Relaxed structures from a DFT study of the reaction RhCl(CO)2* + O* → RhCl(CO)* + CO2* on Rh(111) precovered with 9.9 O per nm²

They can include metastable forms and reference structures, such as a clean host or a free molecule. Learned potentials proposed many of the starting structures, and made any amorphous part.

A slab (O10Rh64), relaxed in rev-vdW-DF2 with the first 32 atoms held:
74
Lattice="10.7803 0 0 -5.3901 9.336 0 0 0 25" pbc="T T F"
Rh 0 1.556 6
Rh 2.695 1.556 6
Rh 5.39 1.556 6
Rh 8.085 1.556 6
Rh -1.347 3.89 6
Rh 1.347 3.89 6
Rh 4.043 3.89 6
Rh 6.738 3.89 6
Rh -2.695 6.224 6
Rh 0 6.224 6
Rh 2.695 6.224 6
Rh 5.39 6.224 6
Rh -4.043 8.558 6
Rh -1.348 8.558 6
Rh 1.348 8.558 6
Rh 4.043 8.558 6
Rh 1.347 0.778 8.2
Rh 4.043 0.778 8.2
Rh 6.738 0.778 8.2
Rh 9.433 0.778 8.2
Rh 0 3.112 8.2
Rh 2.695 3.112 8.2
Rh 5.39 3.112 8.2
Rh 8.085 3.112 8.2
Rh -1.347 5.446 8.2
Rh 1.347 5.446 8.2
Rh 4.043 5.446 8.2
Rh 6.738 5.446 8.2
Rh -2.695 7.78 8.2
Rh 0 7.78 8.2
Rh 2.695 7.78 8.2
Rh 5.39 7.78 8.2
Rh 4.045 7 10.345
Rh 0.01 0.003 10.376
Rh 2.693 0.015 10.356
Rh 5.383 0.004 10.359
Rh 8.085 0.01 10.352
Rh -1.344 2.341 10.384
Rh 1.332 2.342 10.392
Rh 4.028 2.328 10.356
Rh 6.75 2.337 10.372
Rh -0.005 4.66 10.384
Rh 2.697 4.657 10.376
Rh 5.384 4.658 10.379
Rh 8.081 4.67 10.394
Rh -4.037 7.012 10.379
Rh -1.344 6.99 10.372
Rh 1.339 6.997 10.352
Rh 2.729 6.306 12.547
Rh 3.987 8.487 12.546
Rh 1.281 8.596 12.509
Rh 5.366 1.48 12.576
Rh 8.034 1.48 12.631
Rh 4.051 3.911 12.637
Rh 0.039 6.305 12.632
Rh 5.273 6.291 12.563
Rh -4.057 8.54 12.637
Rh -1.294 8.616 12.576
Rh 2.707 1.548 12.653
Rh 6.693 3.873 12.726
Rh -2.703 6.271 12.726
Rh -0.033 1.499 12.781
Rh -1.363 3.899 12.759
Rh 1.38 3.946 12.781
O 5.34 2.966 13.844
O 6.547 5.556 13.826
O -2.594 7.895 13.844
O 9.307 0.559 13.876
O 1.393 0.709 13.881
O 8.035 3.014 13.87
O -0.003 3.114 13.905
O 2.778 3.106 13.88
O -1.289 5.538 13.872
O 1.474 5.663 13.875
